Relaxed structures: Fm-3m NaI(100) on Pnma BaSi2O5(100)

5 cells of NaI(100) on 3 of BaSi2O5(100), with [011] along [001]; the film is strained by +1.8% and +1.5% in the plane and −0.5% along its normal. The learned potential PET-MAD placed the film on the substrate, for up to three pairs of terminations. DFT then relaxed up to 6 Å on each side of the interface, with the rest of the substrate held and the rest of the film rigid, and the same atoms of each slab alone.

The interface (18 Ba, 30 I, 30 Na, 90 O and 36 Si atoms), relaxed in r2SCAN+rVV10:
204
Lattice="4.5807 0 0 0 22.974 0 0 0 51.2" pbc="T T F"
Ba 3.262 1.917 6.79
Ba 3.262 9.575 6.79
Ba 3.262 17.233 6.79
O 1.184 0.407 7.136
O 1.185 3.424 7.139
O 1.184 8.065 7.136
O 1.185 11.082 7.139
O 1.184 15.723 7.136
O 1.185 18.74 7.139
O 0.204 5.745 8.111
O 0.204 13.403 8.111
O 0.204 21.061 8.111
Si 0.653 4.213 8.394
Si 0.653 7.277 8.392
Si 0.653 11.871 8.394
Si 0.653 14.935 8.392
Si 0.653 19.529 8.394
Si 0.653 22.593 8.392
O 3.881 0.405 8.921
O 3.877 3.428 8.92
O 3.881 8.063 8.921
O 3.877 11.086 8.92
O 3.881 15.721 8.921
O 3.877 18.744 8.92
O 1.588 4.273 9.744
O 1.592 7.214 9.741
O 1.588 11.931 9.744
O 1.592 14.872 9.741
O 1.588 19.589 9.744
O 1.592 22.53 9.741
Si 2.921 0.359 10.244
Si 2.919 3.472 10.244
Si 2.921 8.017 10.244
Si 2.919 11.13 10.244
Si 2.921 15.675 10.244
Si 2.919 18.788 10.244
O 2.478 1.915 10.524
O 2.478 9.573 10.524
O 2.478 17.231 10.524
O 3.498 4.107 11.564
O 3.498 7.38 11.564
O 3.498 11.765 11.564
O 3.498 15.038 11.564
O 3.498 19.423 11.564
O 3.498 22.696 11.564
Ba 0.996 5.744 12.135
Ba 0.996 13.402 12.135
Ba 0.996 21.059 12.135
Ba 3.584 1.915 13.31
Ba 3.584 9.572 13.31
Ba 3.584 17.23 13.31
O 1.083 0.278 13.88
O 1.083 3.551 13.88
O 1.083 7.936 13.88
O 1.083 11.209 13.88
O 1.083 15.594 13.88
O 1.083 18.867 13.88
O 2.148 5.744 14.902
O 2.148 13.402 14.902
O 2.148 21.059 14.902
Si 1.669 4.201 15.196
Si 1.669 7.286 15.196
Si 1.669 11.859 15.196
Si 1.669 14.944 15.196
Si 1.669 19.517 15.196
Si 1.669 22.602 15.196
O 2.99 0.453 15.692
O 2.99 3.376 15.692
O 2.99 8.111 15.692
O 2.99 11.034 15.692
O 2.99 15.769 15.692
O 2.99 18.692 15.692
O 0.7 4.282 16.512
O 0.7 7.205 16.512
O 0.7 11.94 16.512
O 0.7 14.863 16.512
O 0.7 19.598 16.512
O 0.7 22.521 16.512
Si 3.959 0.372 17.008
Si 3.959 3.457 17.008
Si 3.959 8.03 17.008
Si 3.959 11.115 17.008
Si 3.959 15.688 17.008
Si 3.959 18.773 17.008
O 4.438 1.915 17.302
O 4.438 9.572 17.302
O 4.438 17.23 17.302
O 3.373 4.107 18.324
O 3.373 7.38 18.324
O 3.373 11.765 18.324
O 3.373 15.038 18.324
O 3.373 19.423 18.324
O 3.373 22.696 18.324
Ba 1.294 5.744 18.894
Ba 1.294 13.402 18.894
Ba 1.294 21.059 18.894
Ba 3.287 1.915 20.069
Ba 3.287 9.572 20.069
Ba 3.287 17.23 20.069
O 1.233 0.282 20.642
O 1.212 3.543 20.629
O 1.133 7.98 20.624
O 1.081 18.811 20.617
O 1.234 11.253 20.681
O 1.218 15.562 20.673
O 0.132 5.737 21.602
O 0.16 21.064 21.63
O 0.148 13.415 21.782
Si 0.629 4.207 21.933
Si 0.544 7.292 21.914
Si 0.502 19.483 21.923
Si 0.65 11.874 22.009
Si 0.639 14.967 22.015
Si 0.659 22.591 21.953
O 3.764 8.054 22.398
O 3.684 18.769 22.374
O 3.941 0.454 22.481
O 3.9 3.391 22.458
O 3.923 11.009 22.49
O 3.898 15.812 22.487
O 1.617 4.346 23.236
O 1.664 22.452 23.246
O 1.469 7.238 23.259
O 1.634 11.938 23.324
O 1.605 14.941 23.339
O 1.385 19.444 23.289
Si 2.888 3.431 23.744
Si 2.833 8.002 23.741
Si 2.919 0.414 23.76
Si 2.941 11.07 23.796
Si 2.956 15.739 23.826
Si 2.822 18.819 23.772
O 2.295 1.921 23.877
O 2.409 9.544 24.054
O 2.546 17.271 24.201
O 3.393 7.286 25.033
O 3.341 19.726 24.951
O 3.452 3.998 25.107
O 3.536 11.636 25.144
O 3.535 15.015 25.105
O 3.493 22.887 25.141
Ba 0.889 5.726 25.481
Ba 0.896 21.056 25.471
Ba 0.907 13.36 25.651
Na 3.39 9.59 26.382
Na 3.445 1.858 26.598
Na 3.321 16.484 26.912
I 1.037 18.386 28.038
I 1.089 8.344 28.088
I 3.053 13.663 28.333
I 1.109 3.998 28.446
I 1.111 22.772 28.456
Na 3.341 20.532 28.821
Na 3.365 6.167 28.877
Na 1.274 13.52 31.47
I 3.451 1.998 31.723
Na 1.223 9.024 31.737
I 3.535 11.156 31.686
I 3.541 15.857 31.74
Na 1.222 17.981 31.738
Na 1.163 22.782 31.746
Na 1.161 4.167 31.778
I 3.473 6.59 31.777
I 3.471 20.384 31.765
Na 3.494 2.007 34.909
I 1.203 4.305 34.909
Na 3.494 6.602 34.909
I 1.203 8.9 34.909
Na 3.494 11.197 34.909
I 1.203 13.494 34.909
Na 3.494 15.792 34.909
I 1.203 18.089 34.909
Na 3.494 20.387 34.909
I 1.203 22.684 34.909
I 3.494 2.007 38.084
Na 1.203 4.305 38.084
I 3.494 6.602 38.084
Na 1.203 8.9 38.084
I 3.494 11.197 38.084
Na 1.203 13.494 38.084
I 3.494 15.792 38.084
Na 1.203 18.089 38.084
I 3.494 20.387 38.084
Na 1.203 22.684 38.084
I 1.205 4.306 41.224
I 1.205 8.901 41.224
I 1.205 13.495 41.224
I 1.205 18.09 41.224
I 1.205 22.685 41.224
Na 3.508 2.013 41.286
Na 3.508 6.608 41.286
Na 3.508 11.203 41.286
Na 3.508 15.798 41.286
Na 3.508 20.393 41.286
Na 1.211 4.305 44.312
Na 1.211 8.899 44.312
Na 1.211 13.494 44.312
Na 1.211 18.089 44.312
Na 1.211 22.684 44.312
I 3.499 2.006 44.474
I 3.499 6.6 44.474
I 3.499 11.195 44.474
I 3.499 15.79 44.474
I 3.499 20.385 44.474

The strained slab of Fm-3m NaI(100) alone (30 I and 30 Na atoms), relaxed in r2SCAN+rVV10:
60
Lattice="4.5807 0 0 0 22.974 0 0 0 30.24" pbc="T T F"
I 1.196 4.305 7.148
I 1.182 8.899 7.148
I 1.19 13.492 7.15
I 1.186 18.088 7.148
I 1.18 22.68 7.146
Na 3.47 2.001 7.31
Na 3.473 6.597 7.312
Na 3.483 11.198 7.311
Na 3.487 15.786 7.312
Na 3.475 20.382 7.309
Na 1.193 4.303 10.326
Na 1.192 8.895 10.322
Na 1.182 13.488 10.328
Na 1.192 18.084 10.325
Na 1.194 22.68 10.326
I 3.479 2.008 10.389
I 3.474 6.606 10.39
I 3.475 11.201 10.391
I 3.476 15.795 10.392
I 3.47 20.389 10.391
Na 3.472 2.011 13.528
I 1.182 4.308 13.528
Na 3.472 6.605 13.528
I 1.182 8.903 13.528
Na 3.472 11.2 13.528
I 1.182 13.498 13.528
Na 3.472 15.795 13.528
I 1.182 18.092 13.528
Na 3.472 20.39 13.528
I 1.182 22.687 13.528
I 3.472 2.011 16.703
Na 1.182 4.308 16.703
I 3.472 6.605 16.703
Na 1.182 8.903 16.703
I 3.472 11.2 16.703
Na 1.182 13.498 16.703
I 3.472 15.795 16.703
Na 1.182 18.092 16.703
I 3.472 20.39 16.703
Na 1.182 22.687 16.703
I 1.183 4.309 19.843
I 1.183 8.904 19.843
I 1.183 13.499 19.843
I 1.183 18.093 19.843
I 1.183 22.688 19.843
Na 3.486 2.017 19.905
Na 3.486 6.611 19.905
Na 3.486 11.206 19.905
Na 3.486 15.801 19.905
Na 3.486 20.396 19.905
Na 1.189 4.308 22.931
Na 1.189 8.902 22.931
Na 1.189 13.497 22.931
Na 1.189 18.092 22.931
Na 1.189 22.687 22.931
I 3.477 2.009 23.094
I 3.477 6.604 23.094
I 3.477 11.198 23.094
I 3.477 15.793 23.094
I 3.477 20.388 23.094
